Relaxed structures from a DFT study of a vacancy of Mo beside O on S's site in free-standing monolayer 2H-MoS2

They can include metastable forms and reference structures, such as a clean host or a free molecule. Learned potentials proposed many of the starting structures, and made any amorphous part.

A slab (Mo35OS71, charge +1, net moment 1 μB), relaxed in HSE06:
107
Lattice="18.902 0 0 -9.451 16.3696 0 0 0 19" pbc="T T F"
S 0 1.95 7.861
S 3.089 1.809 8.041
S 6.279 1.828 8.039
S 9.451 1.827 8.042
S 12.623 1.828 8.039
S 15.815 1.807 8.044
S 4.725 4.537 8.03
S 7.874 4.54 8.042
S 11.027 4.54 8.042
S 14.177 4.536 8.03
S -1.593 4.599 7.997
S 1.593 4.599 7.997
S -3.159 7.288 8.019
S 0 7.317 7.998
S 3.158 7.288 8.02
S 6.302 7.262 8.036
S 9.45 7.259 8.037
S 12.6 7.262 8.034
S -4.723 9.996 8.023
S -1.576 10.019 8.018
S 1.576 10.019 8.019
S 4.722 9.996 8.026
S 7.873 9.984 8.022
S 11.027 9.984 8.021
S -6.266 12.699 8.001
S -3.141 12.734 8.02
S 0 12.744 8.025
S 3.141 12.734 8.021
S 6.264 12.697 8.005
S 9.451 12.724 7.991
S -7.857 15.415 8.02
S 7.86 15.411 8.025
S -4.72 15.457 8.02
S -1.574 15.472 8.031
S 1.574 15.471 8.031
S 4.722 15.457 8.023
Mo -1.451 2.782 9.521
Mo 1.451 2.782 9.52
Mo 0 5.503 9.539
Mo -7.839 13.623 9.528
Mo 7.838 13.626 9.527
Mo 6.293 0.006 9.577
Mo 9.451 0.006 9.583
Mo 12.608 0.006 9.577
Mo 4.682 2.724 9.583
Mo 7.865 2.726 9.591
Mo 11.038 2.726 9.59
Mo 14.22 2.723 9.583
Mo 6.294 5.446 9.587
Mo 9.451 5.448 9.591
Mo 12.607 5.447 9.586
Mo -3.158 5.469 9.567
Mo 3.158 5.469 9.567
Mo -4.727 8.184 9.576
Mo -1.575 8.199 9.563
Mo 1.575 8.199 9.564
Mo 4.726 8.184 9.578
Mo 7.875 8.176 9.582
Mo 11.026 8.176 9.58
Mo -3.151 10.917 9.57
Mo -0.001 10.924 9.57
Mo 3.15 10.917 9.572
Mo 6.301 10.9 9.571
Mo 9.45 10.91 9.559
Mo 12.6 10.901 9.568
Mo -4.721 13.636 9.565
Mo -1.576 13.648 9.575
Mo 1.575 13.648 9.575
Mo 4.719 13.635 9.568
Mo -6.313 16.328 9.581
Mo 6.314 16.327 9.587
O 0.001 2.129 10.61
S -7.918 15.473 11.027
S 7.904 15.471 11.043
S 3.03 1.813 11.098
S 6.268 1.82 11.131
S 9.451 1.82 11.136
S 12.634 1.82 11.131
S 15.871 1.815 11.1
S 4.705 4.539 11.13
S 7.87 4.541 11.139
S 11.032 4.542 11.139
S 14.197 4.539 11.129
S -1.55 4.575 11.096
S 1.549 4.574 11.096
S -3.145 7.283 11.119
S -0.001 7.295 11.11
S 3.144 7.282 11.12
S 6.297 7.27 11.131
S 9.451 7.27 11.134
S 12.605 7.27 11.13
S -4.725 10.004 11.121
S -1.575 10.012 11.117
S 1.573 10.011 11.118
S 4.724 10.003 11.123
S 7.883 10.003 11.121
S 11.019 10.003 11.119
S -6.296 12.729 11.11
S -3.15 12.733 11.121
S -0.001 12.739 11.123
S 3.148 12.733 11.123
S 6.296 12.729 11.113
S 9.451 12.758 11.076
S -4.724 15.448 11.121
S 4.72 15.447 11.123
S -1.58 15.465 11.127
S 1.579 15.465 11.127

A slab (Mo35OS71, charge +1, net moment 3 μB), relaxed in HSE06:
107
Lattice="18.902 0 0 -9.451 16.3696 0 0 0 19" pbc="T T F"
S 0.024 2.076 7.801
S 3.15 1.873 8.015
S -1.594 4.62 8.012
S 1.613 4.651 7.999
S -0.003 7.34 8.028
S -4.697 15.47 8.029
S 6.315 1.835 8.071
S 9.465 1.829 8.081
S 12.627 1.825 8.082
S 15.821 1.792 8.07
S 11.037 4.542 8.083
S 14.182 4.54 8.06
S 4.749 4.57 8.054
S 7.891 4.55 8.08
S -3.16 7.298 8.058
S 3.161 7.309 8.054
S 6.307 7.275 8.077
S 9.457 7.264 8.085
S 12.604 7.265 8.079
S -4.729 10.003 8.073
S -1.587 10.033 8.063
S 1.567 10.029 8.064
S 4.714 9.997 8.074
S 7.87 9.977 8.086
S 11.028 9.981 8.086
S -6.304 12.715 8.051
S -3.165 12.749 8.08
S 3.127 12.73 8.077
S 6.249 12.686 8.061
S 9.419 12.692 8.071
S -0.012 12.75 8.072
S 4.677 15.432 8.06
S -1.564 15.475 8.071
S 1.568 15.47 8.079
S 7.816 15.406 8.177
S -8.174 15.627 8.524
Mo -1.41 2.799 9.521
Mo 1.513 2.823 9.487
Mo 6.309 0.01 9.614
Mo 9.452 0.012 9.629
Mo 12.597 0.002 9.629
Mo 3.263 0.06 9.58
Mo 7.884 2.735 9.627
Mo 11.046 2.728 9.632
Mo 14.229 2.731 9.611
Mo 4.717 2.756 9.598
Mo 12.619 5.446 9.626
Mo -3.155 5.472 9.597
Mo 0.006 5.517 9.554
Mo 3.167 5.491 9.593
Mo 6.308 5.46 9.623
Mo 9.462 5.45 9.634
Mo -4.724 8.188 9.622
Mo -1.578 8.209 9.602
Mo 1.571 8.207 9.602
Mo 4.723 8.186 9.622
Mo 7.876 8.169 9.634
Mo 11.034 8.169 9.633
Mo -6.298 10.907 9.627
Mo -3.161 10.924 9.62
Mo -0.011 10.931 9.617
Mo 3.138 10.913 9.624
Mo 6.281 10.886 9.632
Mo 9.444 10.885 9.634
Mo 7.802 13.538 9.63
Mo 11.034 13.524 9.618
Mo 1.56 13.65 9.627
Mo 4.701 13.626 9.628
Mo -4.758 13.668 9.614
Mo -1.582 13.66 9.622
Mo 6.226 16.314 9.62
O 0.016 2.103 10.557
S -8.231 15.692 10.571
S 15.89 1.807 11.109
S 3.062 1.874 11.107
S -1.534 4.569 11.109
S 1.558 4.577 11.103
S -0.003 7.294 11.142
S 7.811 15.411 11.084
S 6.286 1.835 11.158
S 9.46 1.828 11.179
S 12.646 1.831 11.169
S 7.88 4.547 11.178
S 11.044 4.542 11.18
S 14.211 4.537 11.165
S 4.718 4.557 11.157
S -3.139 7.28 11.157
S 3.139 7.285 11.159
S 6.295 7.268 11.177
S 9.457 7.263 11.184
S 12.616 7.263 11.177
S -4.722 10.002 11.175
S -1.583 10.016 11.163
S 1.559 10.01 11.165
S 4.705 9.99 11.18
S 7.868 9.979 11.183
S 11.034 9.985 11.179
S -6.3 12.731 11.19
S -0.016 12.742 11.173
S 3.125 12.726 11.178
S 6.247 12.688 11.199
S 9.427 12.704 11.183
S -3.17 12.752 11.158
S 4.685 15.438 11.193
S -4.728 15.488 11.174
S -1.577 15.475 11.173
S 1.567 15.469 11.178

A slab (Mo35OS71, charge +1, net moment 1 μB), relaxed in HSE06:
107
Lattice="18.902 0 0 -9.451 16.3696 0 0 0 19" pbc="T T F"
S 0.029 2.079 7.799
S 3.151 1.87 8.014
S -1.593 4.615 8.014
S 1.615 4.652 7.999
S -0.002 7.338 8.028
S -6.299 12.71 8.048
S -4.691 15.466 8.023
S 6.316 1.833 8.071
S 9.466 1.827 8.082
S 12.628 1.822 8.084
S 15.826 1.79 8.078
S 7.892 4.548 8.081
S 11.038 4.54 8.084
S 14.183 4.535 8.063
S 4.75 4.567 8.055
S -3.158 7.294 8.058
S 3.163 7.308 8.055
S 6.309 7.273 8.079
S 9.458 7.261 8.086
S 12.606 7.262 8.08
S -4.727 9.999 8.072
S -1.585 10.03 8.063
S 1.569 10.027 8.064
S 4.716 9.996 8.075
S 7.871 9.976 8.087
S 11.029 9.978 8.085
S -3.161 12.746 8.079
S -0.009 12.747 8.072
S 3.128 12.728 8.078
S 6.251 12.687 8.065
S 9.422 12.69 8.071
S 4.675 15.431 8.063
S -1.562 15.472 8.07
S 1.567 15.468 8.08
S 7.822 15.42 8.196
S -8.151 15.615 8.5
Mo -1.41 2.799 9.528
Mo 1.513 2.823 9.485
Mo 6.311 0.007 9.612
Mo 9.452 0.01 9.629
Mo 12.594 0 9.632
Mo 3.27 0.051 9.578
Mo 7.885 2.733 9.627
Mo 11.047 2.726 9.633
Mo 14.228 2.727 9.615
Mo 4.718 2.753 9.598
Mo 9.463 5.448 9.635
Mo 12.619 5.444 9.627
Mo -3.153 5.47 9.598
Mo 0.008 5.516 9.554
Mo 3.168 5.489 9.594
Mo 6.309 5.457 9.624
Mo -4.723 8.185 9.622
Mo -1.577 8.206 9.602
Mo 1.573 8.206 9.603
Mo 4.725 8.185 9.624
Mo 7.878 8.168 9.635
Mo 11.035 8.167 9.634
Mo -6.296 10.903 9.626
Mo -3.16 10.921 9.619
Mo -0.01 10.928 9.617
Mo 3.14 10.911 9.625
Mo 6.284 10.885 9.633
Mo 9.447 10.883 9.634
Mo 7.807 13.538 9.633
Mo 11.041 13.521 9.614
Mo 1.561 13.647 9.628
Mo 4.7 13.625 9.632
Mo -4.755 13.665 9.611
Mo -1.581 13.657 9.621
Mo 6.222 16.308 9.629
S -8.234 15.696 10.548
O 0.017 2.105 10.56
S 15.893 1.81 11.115
S 3.059 1.871 11.102
S -1.532 4.57 11.111
S 1.559 4.575 11.103
S -0.001 7.293 11.142
S 7.801 15.414 11.089
S 6.287 1.832 11.158
S 9.46 1.825 11.18
S 12.645 1.828 11.172
S 7.88 4.545 11.179
S 11.045 4.541 11.181
S 14.211 4.534 11.166
S 4.719 4.554 11.158
S -3.138 7.278 11.158
S 3.14 7.284 11.16
S 6.296 7.266 11.179
S 9.459 7.261 11.185
S 12.618 7.261 11.178
S -4.72 9.999 11.174
S -1.582 10.014 11.163
S 1.561 10.008 11.166
S 4.707 9.988 11.181
S 7.87 9.977 11.184
S 11.036 9.982 11.179
S -6.297 12.729 11.187
S -3.168 12.749 11.157
S -0.016 12.74 11.173
S 3.124 12.723 11.18
S 6.25 12.687 11.201
S 9.433 12.704 11.184
S 4.678 15.435 11.199
S -4.724 15.483 11.174
S -1.577 15.472 11.173
S 1.564 15.466 11.18

A slab (Mo35OS71), relaxed in HSE06:
107
Lattice="18.902 0 0 -9.451 16.3696 0 0 0 19" pbc="T T F"
S 0.014 2.075 7.788
S -7.765 15.384 7.791
S -4.653 15.48 7.949
S 3.132 1.844 7.993
S -1.598 4.621 8.022
S 1.615 4.644 8.013
S 0.006 7.329 8.045
S -6.281 12.652 7.951
S -3.126 12.722 8.025
S 9.422 12.711 8.021
S 7.755 15.39 8.04
S 6.304 1.84 8.08
S 9.46 1.828 8.11
S 12.623 1.818 8.105
S 15.829 1.781 8.091
S 4.741 4.545 8.091
S 7.881 4.546 8.118
S 11.027 4.538 8.115
S 14.175 4.526 8.085
S -3.16 7.288 8.066
S 3.17 7.297 8.087
S 6.308 7.267 8.12
S 9.448 7.259 8.115
S 12.596 7.255 8.095
S -4.722 9.977 8.055
S -1.57 10.012 8.059
S 1.582 10.016 8.083
S 4.723 9.993 8.105
S 7.875 9.986 8.104
S 11.015 9.973 8.073
S 0.008 12.737 8.073
S 3.133 12.721 8.093
S 6.254 12.688 8.084
S 4.677 15.434 8.093
S -1.553 15.474 8.067
S 1.567 15.463 8.098
Mo -1.428 2.799 9.529
Mo 1.49 2.784 9.463
Mo -7.789 13.632 9.455
Mo -4.743 13.648 9.52
S -8.648 15.896 9.524
Mo -6.269 16.282 9.45
Mo 6.294 0 9.593
Mo 9.445 0.001 9.643
Mo 4.689 2.703 9.609
Mo 14.229 2.714 9.633
Mo 12.613 5.443 9.649
Mo -3.157 5.471 9.61
Mo 0.006 5.504 9.567
Mo 3.159 5.471 9.621
Mo -4.725 8.184 9.625
Mo -1.576 8.2 9.609
Mo 1.575 8.197 9.625
Mo 11.031 8.177 9.646
Mo -6.297 10.906 9.588
Mo -3.156 10.916 9.594
Mo -0.007 10.92 9.621
Mo 3.144 10.91 9.647
Mo 9.469 10.921 9.618
Mo -1.582 13.647 9.603
Mo 1.564 13.639 9.641
Mo 4.699 13.623 9.642
Mo 7.851 13.624 9.579
Mo 6.292 16.282 9.634
Mo 3.137 16.368 9.648
Mo 7.869 2.723 9.653
Mo 11.043 2.723 9.66
Mo 6.298 5.443 9.662
Mo 9.456 5.447 9.668
Mo 4.726 8.183 9.658
Mo 7.883 8.18 9.665
Mo 6.295 10.897 9.651
O -0.01 2.098 10.558
S 2.978 1.725 11.041
S 15.912 1.801 11.119
S 1.55 4.529 11.106
S -1.539 4.567 11.12
S -6.312 12.792 11.085
S -3.194 12.753 11.114
S 9.511 12.832 11.091
S -4.801 15.441 11.083
S 7.827 15.442 11.145
S 6.254 1.798 11.168
S 9.451 1.812 11.2
S 12.649 1.818 11.193
S 4.694 4.507 11.178
S 7.871 4.533 11.212
S 11.043 4.539 11.209
S 14.213 4.528 11.179
S -3.142 7.281 11.166
S -0.005 7.282 11.155
S 3.137 7.272 11.187
S 6.3 7.267 11.21
S 9.463 7.275 11.209
S 12.617 7.272 11.189
S -4.727 10.02 11.154
S -1.591 10.016 11.158
S 1.557 10.006 11.181
S 4.719 10.001 11.204
S 7.902 10.023 11.192
S 11.042 10.023 11.168
S -0.028 12.735 11.171
S 3.132 12.724 11.198
S 6.308 12.728 11.173
S 4.695 15.439 11.19
S -1.605 15.454 11.163
S 1.56 15.456 11.194

A slab (Mo35OS71), relaxed in HSE06:
107
Lattice="18.902 0 0 -9.451 16.3696 0 0 0 19" pbc="T T F"
S 0.016 2.036 7.708
S 12.627 1.813 7.945
S 15.835 1.78 7.941
S 4.728 4.518 7.935
S 7.882 4.536 7.942
S 11.035 4.539 7.943
S 14.185 4.529 7.93
S -1.591 4.613 7.886
S 1.608 4.591 7.894
S -3.161 7.3 7.934
S -0.003 7.326 7.903
S 3.159 7.289 7.921
S 6.311 7.272 7.938
S 9.463 7.275 7.947
S 1.564 10.022 7.939
S 4.724 10.004 7.94
S 3.128 12.725 7.946
S 4.674 15.428 7.944
S 3.082 1.722 7.991
S 6.283 1.8 7.964
S 9.454 1.814 7.954
S 12.605 7.275 7.95
S -4.734 10.026 7.978
S -1.595 10.033 7.957
S 7.9 10.021 7.96
S 11.037 10.022 7.977
S -0.026 12.742 7.965
S 6.297 12.718 7.968
S -6.313 12.791 8.04
S -3.188 12.754 8.016
S 9.504 12.822 8.04
S -4.777 15.43 8.025
S 7.793 15.412 7.967
S -1.595 15.456 7.978
S 1.555 15.457 7.954
Mo -1.429 2.792 9.395
Mo 1.485 2.776 9.413
Mo 0.006 5.502 9.43
Mo 6.296 0.002 9.537
Mo 9.445 0.002 9.508
Mo 4.697 2.709 9.496
Mo 7.872 2.725 9.499
Mo 11.045 2.724 9.493
Mo 14.23 2.712 9.477
Mo 6.302 5.446 9.481
Mo 9.458 5.45 9.49
Mo 12.615 5.444 9.488
Mo -3.153 5.469 9.467
Mo 3.162 5.469 9.465
Mo -4.725 8.186 9.501
Mo -1.576 8.198 9.481
Mo 1.574 8.195 9.471
Mo 4.726 8.182 9.48
Mo 7.884 8.182 9.491
Mo 11.033 8.18 9.504
Mo -6.299 10.912 9.548
Mo -3.157 10.916 9.533
Mo -0.008 10.919 9.503
Mo 3.141 10.908 9.491
Mo 6.292 10.896 9.498
Mo 9.468 10.924 9.527
Mo -1.583 13.646 9.535
Mo 1.561 13.638 9.505
Mo 4.694 13.621 9.501
S -8.645 15.918 9.543
Mo 6.283 16.279 9.48
Mo 3.134 16.367 9.497
Mo 7.844 13.621 9.551
Mo -4.742 13.651 9.603
Mo -6.261 16.282 9.633
Mo -7.789 13.643 9.663
O 0 2.113 10.48
S 9.461 1.828 11.045
S 12.645 1.823 11.034
S 15.904 1.796 10.97
S 3.047 1.853 11.039
S 4.716 4.541 11.024
S 7.877 4.548 11.036
S 11.039 4.541 11.037
S 14.207 4.524 11.024
S -1.542 4.568 10.983
S 1.556 4.569 10.986
S -3.141 7.269 11.032
S 0.005 7.282 11.014
S 3.147 7.275 11.022
S 6.3 7.267 11.028
S 9.452 7.264 11.041
S 12.609 7.256 11.044
S 1.573 9.995 11.037
S 4.715 9.987 11.039
S 7.876 9.993 11.047
S 4.685 15.44 11.043
S 6.283 1.842 11.054
S -4.718 9.977 11.075
S -1.568 9.993 11.055
S 11.02 9.982 11.072
S -3.131 12.72 11.105
S 0.003 12.727 11.064
S 3.13 12.715 11.051
S 6.255 12.694 11.059
S 9.426 12.728 11.108
S 7.768 15.412 11.068
S -1.561 15.473 11.074
S 1.568 15.461 11.051
S -6.285 12.67 11.176
S -4.671 15.49 11.164
S -7.78 15.423 11.292

A slab (Mo35OS71, net moment 2 μB), relaxed in HSE06:
107
Lattice="18.902 0 0 -9.451 16.3696 0 0 0 19" pbc="T T F"
S 0.041 2.081 7.8
S 3.153 1.867 8.018
S -1.587 4.616 8.015
S 1.62 4.654 8
S -0.002 7.338 8.03
S -4.702 15.462 8.035
S 6.319 1.831 8.076
S 9.474 1.825 8.088
S 12.641 1.815 8.086
S 15.85 1.772 8.078
S 7.899 4.549 8.085
S 11.047 4.538 8.09
S 14.193 4.524 8.07
S 4.756 4.569 8.058
S -3.159 7.293 8.063
S 3.165 7.31 8.055
S 6.316 7.278 8.083
S 9.465 7.266 8.093
S 12.608 7.263 8.087
S -4.731 10.003 8.081
S -1.589 10.028 8.067
S 1.565 10.026 8.067
S 4.713 9.996 8.078
S 7.878 9.988 8.093
S 11.027 9.991 8.097
S -6.307 12.721 8.062
S -3.165 12.745 8.086
S -0.015 12.744 8.076
S 3.12 12.722 8.077
S 6.25 12.683 8.087
S 9.417 12.72 8.093
S 4.676 15.427 8.082
S 7.754 15.364 8.079
S -1.565 15.47 8.076
S 1.566 15.462 8.084
S -8.189 15.646 8.535
Mo -1.4 2.792 9.52
Mo 1.52 2.827 9.489
Mo 6.307 0.005 9.618
Mo 9.452 0.005 9.633
Mo 3.256 0.053 9.587
Mo 7.891 2.732 9.63
Mo 11.059 2.723 9.636
Mo 14.247 2.709 9.617
Mo 4.721 2.754 9.6
Mo 9.47 5.449 9.638
Mo 12.627 5.44 9.631
Mo -3.145 5.468 9.601
Mo 0.012 5.516 9.555
Mo 3.173 5.492 9.594
Mo 6.315 5.46 9.625
Mo -4.721 8.185 9.627
Mo -1.577 8.205 9.605
Mo 1.572 8.205 9.604
Mo 4.725 8.186 9.625
Mo 7.884 8.175 9.639
Mo 11.038 8.172 9.641
Mo -6.296 10.91 9.636
Mo -3.161 10.92 9.626
Mo -0.014 10.925 9.62
Mo 3.133 10.909 9.627
Mo 6.279 10.879 9.637
Mo 9.446 10.899 9.644
Mo 11.04 13.547 9.634
Mo 1.557 13.64 9.631
Mo 4.683 13.612 9.634
Mo 7.8 13.583 9.647
Mo -4.753 13.664 9.622
Mo -1.583 13.655 9.626
Mo 6.285 16.271 9.623
Mo 3.14 16.366 9.634
O 0.037 2.112 10.561
S -8.244 15.716 10.585
S 15.929 1.788 11.104
S 3.063 1.874 11.108
S -1.525 4.563 11.11
S 1.565 4.58 11.104
S 0 7.291 11.143
S 6.289 1.832 11.16
S 9.469 1.824 11.18
S 12.661 1.821 11.175
S 7.886 4.545 11.18
S 11.053 4.538 11.184
S 14.223 4.521 11.165
S 4.723 4.556 11.157
S -3.135 7.274 11.161
S 3.142 7.285 11.161
S 6.301 7.27 11.178
S 9.463 7.264 11.188
S 12.621 7.259 11.182
S -4.72 10 11.181
S -1.583 10.01 11.167
S 1.557 10.004 11.168
S 4.703 9.987 11.182
S 7.872 9.987 11.19
S 11.035 9.992 11.186
S -6.297 12.735 11.2
S -3.167 12.747 11.165
S -0.019 12.736 11.177
S 3.116 12.717 11.186
S 6.24 12.678 11.191
S 9.424 12.728 11.192
S 4.685 15.435 11.18
S 7.744 15.362 11.2
S -4.729 15.482 11.181
S -1.578 15.471 11.177
S 1.565 15.46 11.182

A slab (Mo35OS71), relaxed in HSE06:
107
Lattice="18.902 0 0 -9.451 16.3696 0 0 0 19" pbc="T T F"
S 0.043 2.069 7.806
S 3.155 1.868 8.017
S -1.587 4.611 8.015
S 1.62 4.654 8
S -0.002 7.336 8.029
S -4.702 15.463 8.027
S 6.319 1.832 8.074
S 9.474 1.826 8.086
S 12.64 1.816 8.084
S 15.848 1.774 8.078
S 7.898 4.549 8.083
S 11.046 4.539 8.088
S 14.192 4.525 8.068
S 4.755 4.57 8.057
S -3.158 7.292 8.061
S 3.164 7.31 8.055
S 6.315 7.278 8.083
S 9.464 7.267 8.091
S 12.608 7.263 8.084
S -4.731 10.003 8.077
S -1.589 10.028 8.064
S 1.564 10.025 8.065
S 4.712 9.995 8.076
S 7.876 9.987 8.09
S 11.028 9.991 8.093
S -6.307 12.722 8.053
S -3.167 12.745 8.082
S -0.015 12.744 8.073
S 3.12 12.722 8.075
S 6.248 12.68 8.083
S 9.418 12.718 8.087
S 4.678 15.429 8.08
S 7.758 15.362 8.075
S -1.565 15.47 8.072
S 1.566 15.462 8.081
S -8.196 15.652 8.522
Mo -1.402 2.788 9.523
Mo 1.519 2.824 9.487
Mo 6.307 0.004 9.614
Mo 9.452 0.006 9.63
Mo 3.256 0.05 9.581
Mo 7.89 2.733 9.628
Mo 11.058 2.724 9.634
Mo 14.245 2.711 9.616
Mo 4.721 2.754 9.599
Mo 9.47 5.45 9.637
Mo 12.627 5.441 9.63
Mo -3.146 5.467 9.599
Mo 0.011 5.515 9.555
Mo 3.172 5.493 9.594
Mo 6.314 5.46 9.625
Mo -4.721 8.185 9.625
Mo -1.577 8.204 9.604
Mo 1.572 8.204 9.603
Mo 4.724 8.186 9.624
Mo 7.884 8.175 9.638
Mo 11.038 8.173 9.638
Mo -6.295 10.912 9.631
Mo -3.161 10.92 9.622
Mo -0.015 10.925 9.618
Mo 3.133 10.91 9.625
Mo 6.278 10.878 9.634
Mo 9.446 10.899 9.64
Mo 1.557 13.64 9.628
Mo 4.683 13.612 9.631
Mo 7.801 13.585 9.639
Mo 11.042 13.55 9.624
Mo -4.758 13.666 9.615
Mo -1.584 13.655 9.622
Mo 6.286 16.274 9.622
Mo 3.14 16.366 9.631
O 0.037 2.108 10.561
S -8.264 15.731 10.562
S 15.924 1.789 11.106
S 3.065 1.869 11.104
S -1.526 4.562 11.11
S 1.565 4.579 11.104
S -0.001 7.291 11.142
S 6.289 1.831 11.157
S 9.468 1.823 11.178
S 12.659 1.82 11.173
S 7.886 4.545 11.179
S 11.053 4.539 11.182
S 14.222 4.523 11.164
S 4.723 4.557 11.157
S -3.136 7.274 11.159
S 3.141 7.285 11.161
S 6.301 7.271 11.178
S 9.463 7.265 11.186
S 12.621 7.26 11.179
S -4.721 10.001 11.177
S -1.584 10.011 11.165
S 1.556 10.005 11.166
S 4.702 9.988 11.181
S 7.872 9.988 11.187
S 11.035 9.994 11.181
S -6.299 12.739 11.194
S -3.171 12.749 11.159
S -0.02 12.736 11.173
S 3.116 12.718 11.183
S 6.241 12.679 11.186
S 9.427 12.731 11.182
S 4.686 15.435 11.176
S 7.747 15.362 11.194
S -4.733 15.482 11.176
S -1.579 15.47 11.173
S 1.565 15.46 11.179

A slab (Mo35OS71, charge -1, net moment 1 μB), relaxed in r2SCAN+rVV10:
107
Lattice="19.0338 0 0 -9.5169 16.4837 0 0 0 19" pbc="T T F"
S 0.035 2.035 7.8
S 3.181 1.907 7.949
S -4.695 15.574 7.939
S 6.362 1.854 8.046
S -1.601 4.627 8.012
S 1.624 4.68 7.985
S -3.177 7.334 8.048
S 0.001 7.378 8.022
S -4.753 10.054 8.036
S -1.587 10.086 8.042
S -6.33 12.77 7.955
S -3.163 12.819 8.022
S 9.456 12.777 8.002
S -7.968 15.592 7.959
S -1.56 15.577 8.041
S 9.539 1.839 8.081
S 12.727 1.826 8.09
S 15.952 1.784 8.092
S 14.287 4.55 8.07
S 4.781 4.6 8.052
S 7.946 4.582 8.082
S 11.117 4.567 8.089
S 6.352 7.326 8.084
S 9.52 7.311 8.084
S 12.693 7.305 8.072
S 3.185 7.358 8.052
S 11.095 10.046 8.053
S 1.583 10.09 8.058
S 4.745 10.065 8.074
S 7.92 10.052 8.077
S 0.001 12.827 8.055
S 3.153 12.814 8.074
S 6.291 12.777 8.069
S 4.732 15.546 8.091
S 7.857 15.507 8.095
S 1.587 15.569 8.077
Mo 3.229 0.035 9.434
Mo -1.417 2.792 9.535
Mo 1.527 2.814 9.452
Mo 11.098 13.675 9.461
Mo -4.782 13.752 9.532
Mo 6.348 0 9.57
Mo 9.515 0 9.626
Mo 7.936 2.747 9.626
Mo 11.13 2.74 9.643
Mo 14.339 2.728 9.633
Mo 4.736 2.752 9.58
Mo -3.17 5.505 9.602
Mo 0.01 5.542 9.554
Mo 3.184 5.524 9.595
Mo 6.35 5.491 9.632
Mo 9.529 5.486 9.644
Mo 12.71 5.479 9.634
Mo -4.753 8.243 9.612
Mo 4.754 8.243 9.632
Mo 7.937 8.234 9.64
Mo 11.112 8.231 9.626
Mo -1.587 8.258 9.598
Mo 1.582 8.258 9.605
Mo -6.337 10.984 9.574
Mo -3.181 10.995 9.589
Mo -0.012 10.998 9.61
Mo 3.158 10.986 9.63
Mo 6.323 10.963 9.633
Mo 9.518 10.987 9.606
Mo -1.595 13.745 9.595
Mo 1.571 13.733 9.629
Mo 4.727 13.712 9.639
Mo 7.889 13.694 9.597
Mo 3.162 16.479 9.641
Mo 6.351 16.398 9.655
S -8.59 15.967 9.857
O 0.022 2.103 10.561
S 3.042 1.802 11.057
S 6.311 1.819 11.144
S 16.031 1.815 11.14
S -1.539 4.592 11.121
S 1.572 4.576 11.099
S -0.003 7.334 11.147
S -3.216 12.846 11.121
S -6.382 12.873 11.082
S 9.545 12.875 11.124
S -4.83 15.588 11.074
S 9.521 1.828 11.187
S 12.739 1.829 11.193
S 4.738 4.562 11.159
S 7.931 4.569 11.192
S 11.125 4.571 11.197
S 14.318 4.561 11.179
S -3.161 7.332 11.163
S 3.158 7.329 11.173
S 6.342 7.32 11.191
S 9.53 7.324 11.194
S 12.707 7.323 11.18
S -4.763 10.09 11.153
S -1.603 10.086 11.157
S 1.564 10.074 11.173
S 4.741 10.064 11.193
S 7.942 10.078 11.182
S 11.12 10.087 11.155
S -0.031 12.824 11.169
S 3.144 12.808 11.194
S 6.324 12.788 11.183
S 4.722 15.542 11.197
S 7.845 15.501 11.2
S -1.614 15.569 11.157
S 1.568 15.563 11.19

A slab (Mo35OS71, charge -1, net moment 1 μB), relaxed in r2SCAN+rVV10:
107
Lattice="19.0338 0 0 -9.5169 16.4837 0 0 0 19" pbc="T T F"
S 0.043 2.046 7.753
S 3.14 1.794 8.044
S 9.524 1.83 8.038
S 12.719 1.824 8.017
S 15.949 1.792 7.994
S -1.596 4.637 7.955
S 1.629 4.643 7.963
S 4.773 4.57 8.019
S 7.942 4.571 8.032
S 11.117 4.571 8.026
S 14.289 4.562 8.003
S -3.182 7.35 8.007
S 3.181 7.349 8.001
S 6.355 7.326 8.026
S 9.53 7.325 8.034
S 12.694 7.326 8.032
S -0.004 7.378 7.977
S -1.608 10.103 8.027
S 1.571 10.092 8.015
S 4.748 10.069 8.02
S 7.944 10.079 8.043
S -0.028 12.832 8.036
S 3.143 12.81 8.02
S 6.319 12.781 8.035
S 4.708 15.532 8.011
S 7.827 15.472 7.995
S 1.566 15.564 8.028
S 6.339 1.82 8.055
S -4.773 10.097 8.051
S 11.115 10.088 8.064
S -3.213 12.845 8.079
S -6.391 12.875 8.125
S 9.54 12.873 8.088
S -4.805 15.573 8.103
S -1.604 15.57 8.053
S -8.605 15.995 9.328
Mo -1.422 2.782 9.452
Mo 1.515 2.811 9.482
Mo -3.168 5.504 9.546
Mo 0.009 5.54 9.507
Mo 6.348 16.393 9.539
Mo 6.35 0.002 9.629
Mo 9.515 0 9.595
Mo 7.937 2.748 9.595
Mo 11.131 2.741 9.581
Mo 14.341 2.726 9.55
Mo 4.74 2.754 9.589
Mo 3.187 5.522 9.554
Mo 6.352 5.493 9.579
Mo 9.531 5.488 9.585
Mo 12.711 5.48 9.575
Mo -4.754 8.244 9.586
Mo 4.754 8.242 9.574
Mo 7.938 8.237 9.587
Mo 11.112 8.235 9.597
Mo -1.588 8.256 9.561
Mo 1.582 8.255 9.557
Mo -6.34 10.991 9.637
Mo -3.182 10.995 9.608
Mo -0.013 10.997 9.583
Mo 3.156 10.984 9.578
Mo 6.322 10.962 9.589
Mo 9.519 10.992 9.615
Mo -1.596 13.744 9.612
Mo 1.569 13.732 9.586
Mo 4.723 13.71 9.578
Mo 7.886 13.695 9.612
Mo 3.16 16.478 9.574
Mo 3.236 0.026 9.717
Mo 11.09 13.696 9.742
Mo -4.781 13.753 9.664
O 0.031 2.089 10.525
S 16.033 1.8 11.042
S 9.538 1.838 11.143
S 12.749 1.83 11.12
S 3.081 1.917 11.147
S 14.319 4.548 11.111
S -1.544 4.574 11.059
S 1.565 4.607 11.075
S 4.753 4.593 11.128
S 7.939 4.583 11.141
S 11.128 4.57 11.134
S -3.157 7.316 11.121
S -0.001 7.33 11.103
S 3.162 7.334 11.122
S 6.342 7.323 11.133
S 9.523 7.315 11.144
S 12.705 7.305 11.14
S -1.585 10.066 11.141
S 1.574 10.068 11.13
S 4.736 10.058 11.14
S 7.921 10.057 11.148
S 3.148 12.808 11.141
S 6.291 12.781 11.149
S 7.86 15.526 11.101
S 1.587 15.567 11.141
S 4.736 15.553 11.118
S 6.336 1.855 11.155
S -4.748 10.053 11.167
S 11.1 10.054 11.167
S -6.334 12.787 11.247
S -3.167 12.817 11.18
S -0.004 12.817 11.151
S 9.461 12.793 11.21
S -7.964 15.63 11.224
S -4.711 15.585 11.243
S -1.568 15.575 11.168
